Relaxed structures: NaCaP

In NaCaP, every P atom was replaced by As or Sb. Each began in the structure of NaCaP, and the atoms and the lattice relaxed within its symmetry.

NaCaP (F-43m), relaxed in HSE06 (VASP):
{"group": "F-43m", "cell": {"a": 6.766}, "sites": [["Ca", "4b", 0, 0, 0.5], ["Na", "4a", 0, 0, 0], ["P", "4c", 0.25, 0.25, 0.25]]}

NaCaP (F-43m), relaxed in PBEsol (VASP):
{"group": "F-43m", "cell": {"a": 6.714}, "sites": [["Ca", "4b", 0, 0, 0.5], ["Na", "4a", 0, 0, 0], ["P", "4c", 0.25, 0.25, 0.25]]}

NaCaP (F-43m), relaxed in N12 (VASP):
{"group": "F-43m", "cell": {"a": 6.661}, "sites": [["Ca", "4b", 0, 0, 0.5], ["Na", "4a", 0, 0, 0], ["P", "4c", 0.25, 0.25, 0.25]]}

NaCaP (F-43m), relaxed in LDA (Quantum ESPRESSO):
{"group": "F-43m", "cell": {"a": 6.621}, "sites": [["Ca", "4b", 0, 0, 0.5], ["Na", "4a", 0, 0, 0], ["P", "4c", 0.25, 0.25, 0.25]]}

NaCaP (F-43m), relaxed in MS2 (VASP):
{"group": "F-43m", "cell": {"a": 6.749}, "sites": [["Ca", "4b", 0, 0, 0.5], ["Na", "4a", 0, 0, 0], ["P", "4c", 0.25, 0.25, 0.25]]}

NaCaP (F-43m), relaxed in PBEsol+D3 (SIESTA):
{"group": "F-43m", "cell": {"a": 6.687}, "sites": [["Ca", "4b", 0, 0, 0.5], ["Na", "4a", 0, 0, 0], ["P", "4c", 0.25, 0.25, 0.25]]}

NaCaAs (F-43m), relaxed in HSE06 (VASP):
{"group": "F-43m", "cell": {"a": 6.932}, "sites": [["As", "4c", 0.25, 0.25, 0.25], ["Ca", "4b", 0, 0, 0.5], ["Na", "4a", 0, 0, 0]]}

NaCaAs (F-43m), relaxed in PBEsol (VASP):
{"group": "F-43m", "cell": {"a": 6.88}, "sites": [["As", "4c", 0.25, 0.25, 0.25], ["Ca", "4b", 0, 0, 0.5], ["Na", "4a", 0, 0, 0]]}

NaCaAs (F-43m), relaxed in LDA (Quantum ESPRESSO):
{"group": "F-43m", "cell": {"a": 6.777}, "sites": [["As", "4c", 0.25, 0.25, 0.25], ["Ca", "4b", 0, 0, 0.5], ["Na", "4a", 0, 0, 0]]}

NaCaAs (F-43m), relaxed in PBEsol+D3 (SIESTA):
{"group": "F-43m", "cell": {"a": 6.836}, "sites": [["As", "4c", 0.25, 0.25, 0.25], ["Ca", "4b", 0, 0, 0.5], ["Na", "4a", 0, 0, 0]]}

NaCaSb (F-43m), relaxed in HSE06 (VASP):
{"group": "F-43m", "cell": {"a": 7.375}, "sites": [["Ca", "4b", 0, 0, 0.5], ["Na", "4a", 0, 0, 0], ["Sb", "4c", 0.25, 0.25, 0.25]]}

NaCaSb (F-43m), relaxed in PBEsol (VASP):
{"group": "F-43m", "cell": {"a": 7.309}, "sites": [["Ca", "4b", 0, 0, 0.5], ["Na", "4a", 0, 0, 0], ["Sb", "4c", 0.25, 0.25, 0.25]]}

NaCaSb (F-43m), relaxed in N12 (VASP):
{"group": "F-43m", "cell": {"a": 7.305}, "sites": [["Ca", "4b", 0, 0, 0.5], ["Na", "4a", 0, 0, 0], ["Sb", "4c", 0.25, 0.25, 0.25]]}

NaCaSb (F-43m), relaxed in LDA (Quantum ESPRESSO):
{"group": "F-43m", "cell": {"a": 7.191}, "sites": [["Ca", "4b", 0, 0, 0.5], ["Na", "4a", 0, 0, 0], ["Sb", "4c", 0.25, 0.25, 0.25]]}

NaCaSb (F-43m), relaxed in MS2 (VASP):
{"group": "F-43m", "cell": {"a": 7.375}, "sites": [["Ca", "4b", 0, 0, 0.5], ["Na", "4a", 0, 0, 0], ["Sb", "4c", 0.25, 0.25, 0.25]]}

NaCaSb (F-43m), relaxed in PBEsol+D3 (SIESTA):
{"group": "F-43m", "cell": {"a": 7.25}, "sites": [["Ca", "4b", 0, 0, 0.5], ["Na", "4a", 0, 0, 0], ["Sb", "4c", 0.25, 0.25, 0.25]]}

NaCaAs (F-43m), held on the lattice of NaCaP, relaxed in HSE06 (VASP):
{"group": "F-43m", "cell": {"a": 6.766}, "sites": [["As", "4c", 0.25, 0.25, 0.25], ["Ca", "4b", 0, 0, 0.5], ["Na", "4a", 0, 0, 0]]}

NaCaAs (F-43m), held on the lattice of NaCaP, relaxed in PBEsol (VASP):
{"group": "F-43m", "cell": {"a": 6.715}, "sites": [["As", "4c", 0.25, 0.25, 0.25], ["Ca", "4b", 0, 0, 0.5], ["Na", "4a", 0, 0, 0]]}

NaCaAs (F-43m), held on the lattice of NaCaP, relaxed in LDA (Quantum ESPRESSO):
{"group": "F-43m", "cell": {"a": 6.621}, "sites": [["As", "4c", 0.25, 0.25, 0.25], ["Ca", "4b", 0, 0, 0.5], ["Na", "4a", 0, 0, 0]]}

NaCaAs (F-43m), held on the lattice of NaCaP, relaxed in PBEsol+D3 (SIESTA):
{"group": "F-43m", "cell": {"a": 6.687}, "sites": [["As", "4c", 0.25, 0.25, 0.25], ["Ca", "4b", 0, 0, 0.5], ["Na", "4a", 0, 0, 0]]}
